Relaxed structures: P-3m1 Ta2C(0001) on I-42m Cu2ZnGeS4(001)

10 cells of Ta2C(0001) on 3 of Cu2ZnGeS4(001), with [1-100] along [100]; the film is strained by +1.8% and −2.1% in the plane and +0.3% along its normal. The learned potential PET-MAD placed the film on the substrate, for up to three pairs of terminations. DFT then relaxed up to 6 Å on each side of the interface, with the rest of the substrate held and the rest of the film rigid, and the same atoms of each slab alone.

The interface (30 C, 30 Cu, 15 Ge, 60 S, 60 Ta and 15 Zn atoms), relaxed in r2SCAN+rVV10:
210
Lattice="5.2623 0 0 0 15.787 0 0 0 53.76" pbc="T T F"
Cu 2.623 0.004 7.304
Cu 2.623 5.267 7.304
Cu 2.623 10.529 7.304
S 1.218 1.538 7.562
S 4.032 3.737 7.561
S 1.218 6.801 7.562
S 4.032 8.999 7.561
S 1.218 12.063 7.562
S 4.032 14.261 7.561
Zn 5.259 0.003 8.894
Ge 2.628 2.635 8.939
Zn 5.259 5.266 8.894
Ge 2.628 7.897 8.939
Zn 5.259 10.528 8.894
Ge 2.628 13.159 8.939
S 3.899 1.348 10.292
S 1.359 3.926 10.292
S 3.899 6.61 10.292
S 1.359 9.189 10.292
S 3.899 11.872 10.292
S 1.359 14.451 10.292
Cu 2.632 0.003 11.596
Cu 0.004 2.633 11.569
Cu 2.632 5.265 11.596
Cu 0.004 7.895 11.569
Cu 2.632 10.528 11.596
Cu 0.004 13.157 11.569
S 1.276 1.276 12.889
S 3.986 3.986 12.889
S 1.276 6.538 12.889
S 3.986 9.249 12.889
S 1.276 11.801 12.889
S 3.986 14.511 12.889
Ge 0 0 14.234
Zn 2.631 2.631 14.234
Ge 0 5.262 14.234
Zn 2.631 7.894 14.234
Ge 0 10.525 14.234
Zn 2.631 13.156 14.234
S 3.986 1.276 15.58
S 1.276 3.986 15.58
S 3.986 6.538 15.58
S 1.276 9.249 15.58
S 3.986 11.801 15.58
S 1.276 14.511 15.58
Cu 2.631 0 16.88
Cu 0 2.631 16.88
Cu 2.631 5.262 16.88
Cu 0 7.894 16.88
Cu 2.631 10.525 16.88
Cu 0 13.156 16.88
S 1.355 1.355 18.179
S 3.907 3.907 18.179
S 1.355 6.617 18.179
S 3.907 9.17 18.179
S 1.355 11.88 18.179
S 3.907 14.432 18.179
Zn 0 0 19.525
Ge 2.631 2.631 19.525
Zn 0 5.262 19.525
Ge 2.631 7.894 19.525
Zn 0 10.525 19.525
Ge 2.631 13.156 19.525
S 3.907 1.355 20.87
S 1.355 3.907 20.87
S 3.907 6.617 20.87
S 1.355 9.17 20.87
S 3.907 11.88 20.87
S 1.355 14.432 20.87
Cu 2.631 0 22.17
Cu 0 2.631 22.17
Cu 2.631 5.262 22.17
Cu 0 7.894 22.17
Cu 2.631 10.525 22.17
Cu 0 13.156 22.17
S 1.276 1.276 23.469
S 3.986 3.986 23.469
S 1.276 6.538 23.469
S 3.986 9.249 23.469
S 1.276 11.801 23.469
S 3.986 14.511 23.469
Ge 0 0 24.815
Zn 2.631 2.631 24.815
Ge 0 5.262 24.815
Zn 2.631 7.894 24.815
Ge 0 10.525 24.815
Zn 2.631 13.156 24.815
S 3.986 1.276 26.16
S 1.276 3.986 26.16
S 3.986 6.538 26.16
S 1.276 9.249 26.16
S 3.986 11.801 26.16
S 1.276 14.511 26.16
Cu 5.216 7.917 27.433
Cu 2.594 0.064 27.52
Cu 5.191 2.712 27.489
Cu 2.606 5.275 27.459
Cu 2.626 10.57 27.472
Cu 0.043 13.071 27.451
S 1.235 6.564 28.748
S 3.897 9.181 28.747
S 3.981 14.451 28.662
S 1.35 1.491 28.837
S 1.414 11.91 28.825
S 3.806 3.923 28.855
Zn 0.599 9.95 29.806
Zn 0.517 15.367 29.823
Ge 3.331 1.918 29.994
Ge 2.326 13.661 30.043
Zn 5.221 5.205 30.071
Ge 2.428 8.022 30.06
Cu 1.555 9.143 31.934
Cu 2.862 6.841 32.024
Cu 3.458 13.906 32.116
S 2.393 2.785 32.306
S 5.037 4.508 32.32
S 5.034 7.674 32.306
S 3.253 10.687 32.335
S 0.478 15.625 32.327
S 0.574 12.371 32.39
Ta 1.534 4.484 34.024
Ta 1.516 13.967 34.024
Ta 1.523 1.313 34.09
Ta 4.125 2.902 34.053
Ta 4.158 6.033 34.105
Ta 4.114 9.163 34.077
Ta 1.505 10.802 34.123
Ta 4.122 12.325 34.127
Ta 1.478 7.577 34.157
Ta 4.14 15.514 34.172
C 5.021 1.325 35.336
C 2.398 2.908 35.349
C 5.037 4.447 35.347
C 4.978 10.756 35.343
C 2.339 12.339 35.347
C 5.002 13.965 35.329
C 2.389 6.026 35.374
C 5.015 7.585 35.41
C 2.371 9.177 35.352
C 2.367 15.548 35.358
Ta 3.266 1.306 36.593
Ta 0.632 2.873 36.572
Ta 3.262 4.459 36.59
Ta 0.631 6.019 36.612
Ta 3.241 7.615 36.604
Ta 0.608 9.211 36.588
Ta 3.233 10.776 36.606
Ta 0.588 12.366 36.578
Ta 3.22 13.928 36.567
Ta 0.62 15.514 36.595
Ta 1.445 1.304 39.03
Ta 4.077 2.882 39.03
Ta 1.445 4.461 39.03
Ta 4.077 6.04 39.03
Ta 1.445 7.619 39.03
Ta 4.077 9.197 39.03
Ta 1.445 10.776 39.03
Ta 4.077 12.355 39.03
Ta 1.445 13.933 39.03
Ta 4.077 15.512 39.03
C 4.954 1.304 40.286
C 2.322 2.883 40.286
C 4.954 4.462 40.286
C 2.322 6.041 40.286
C 4.954 7.619 40.286
C 2.322 9.198 40.286
C 4.954 10.777 40.286
C 2.322 12.355 40.286
C 4.954 13.934 40.286
C 2.322 15.513 40.286
Ta 3.199 1.304 41.542
Ta 0.568 2.883 41.542
Ta 3.199 4.461 41.542
Ta 0.568 6.04 41.542
Ta 3.199 7.619 41.542
Ta 0.568 9.197 41.542
Ta 3.199 10.776 41.542
Ta 0.568 12.355 41.542
Ta 3.199 13.934 41.542
Ta 0.568 15.512 41.542
Ta 1.402 1.302 43.956
Ta 4.033 2.881 43.956
Ta 1.402 4.46 43.956
Ta 4.033 6.038 43.956
Ta 1.402 7.617 43.956
Ta 4.033 9.196 43.956
Ta 1.402 10.775 43.956
Ta 4.033 12.353 43.956
Ta 1.402 13.932 43.956
Ta 4.033 15.511 43.956
C 4.909 1.304 45.208
C 2.278 2.883 45.208
C 4.909 4.462 45.208
C 2.278 6.04 45.208
C 4.909 7.619 45.208
C 2.278 9.198 45.208
C 4.909 10.777 45.208
C 2.278 12.355 45.208
C 4.909 13.934 45.208
C 2.278 15.513 45.208
Ta 3.157 1.305 46.478
Ta 0.526 2.884 46.478
Ta 3.157 4.462 46.478
Ta 0.526 6.041 46.478
Ta 3.157 7.62 46.478
Ta 0.526 9.198 46.478
Ta 3.157 10.777 46.478
Ta 0.526 12.356 46.478
Ta 3.157 13.934 46.478
Ta 0.526 15.513 46.478

The strained slab of P-3m1 Ta2C(0001) alone (30 C and 60 Ta atoms), relaxed in r2SCAN+rVV10:
90
Lattice="5.2623 0 0 0 15.787 0 0 0 25.6" pbc="T T F"
Ta 1.522 1.306 6.623
Ta 4.154 2.885 6.623
Ta 1.522 4.463 6.623
Ta 4.154 6.042 6.623
Ta 1.522 7.621 6.623
Ta 4.154 9.199 6.623
Ta 1.522 10.778 6.623
Ta 4.154 12.357 6.623
Ta 1.522 13.935 6.623
Ta 4.154 15.514 6.623
C 5.025 1.306 7.847
C 2.394 2.885 7.847
C 5.025 4.463 7.847
C 2.394 6.042 7.847
C 5.025 7.621 7.847
C 2.394 9.199 7.847
C 5.025 10.778 7.847
C 2.394 12.357 7.847
C 5.025 13.935 7.847
C 2.394 15.514 7.847
Ta 3.264 1.306 9.091
Ta 0.633 2.885 9.091
Ta 3.264 4.463 9.091
Ta 0.633 6.042 9.091
Ta 3.264 7.621 9.091
Ta 0.633 9.199 9.091
Ta 3.264 10.778 9.091
Ta 0.633 12.357 9.091
Ta 3.264 13.935 9.091
Ta 0.633 15.514 9.091
Ta 1.452 1.306 11.544
Ta 4.083 2.885 11.544
Ta 1.452 4.463 11.544
Ta 4.083 6.042 11.544
Ta 1.452 7.621 11.544
Ta 4.083 9.199 11.544
Ta 1.452 10.778 11.544
Ta 4.083 12.357 11.544
Ta 1.452 13.935 11.544
Ta 4.083 15.514 11.544
C 4.96 1.307 12.801
C 2.329 2.885 12.801
C 4.96 4.464 12.801
C 2.329 6.043 12.801
C 4.96 7.621 12.801
C 2.329 9.2 12.801
C 4.96 10.779 12.801
C 2.329 12.357 12.801
C 4.96 13.936 12.801
C 2.329 15.515 12.801
Ta 3.206 1.306 14.057
Ta 0.575 2.885 14.057
Ta 3.206 4.463 14.057
Ta 0.575 6.042 14.057
Ta 3.206 7.621 14.057
Ta 0.575 9.2 14.057
Ta 3.206 10.778 14.057
Ta 0.575 12.357 14.057
Ta 3.206 13.936 14.057
Ta 0.575 15.514 14.057
Ta 1.409 1.305 16.47
Ta 4.04 2.883 16.47
Ta 1.409 4.462 16.47
Ta 4.04 6.041 16.47
Ta 1.409 7.619 16.47
Ta 4.04 9.198 16.47
Ta 1.409 10.777 16.47
Ta 4.04 12.355 16.47
Ta 1.409 13.934 16.47
Ta 4.04 15.513 16.47
C 4.915 1.306 17.722
C 2.284 2.885 17.722
C 4.915 4.464 17.722
C 2.284 6.043 17.722
C 4.915 7.621 17.722
C 2.284 9.2 17.722
C 4.915 10.779 17.722
C 2.284 12.357 17.722
C 4.915 13.936 17.722
C 2.284 15.515 17.722
Ta 3.164 1.307 18.992
Ta 0.533 2.886 18.992
Ta 3.164 4.464 18.992
Ta 0.533 6.043 18.992
Ta 3.164 7.622 18.992
Ta 0.533 9.201 18.992
Ta 3.164 10.779 18.992
Ta 0.533 12.358 18.992
Ta 3.164 13.937 18.992
Ta 0.533 15.515 18.992
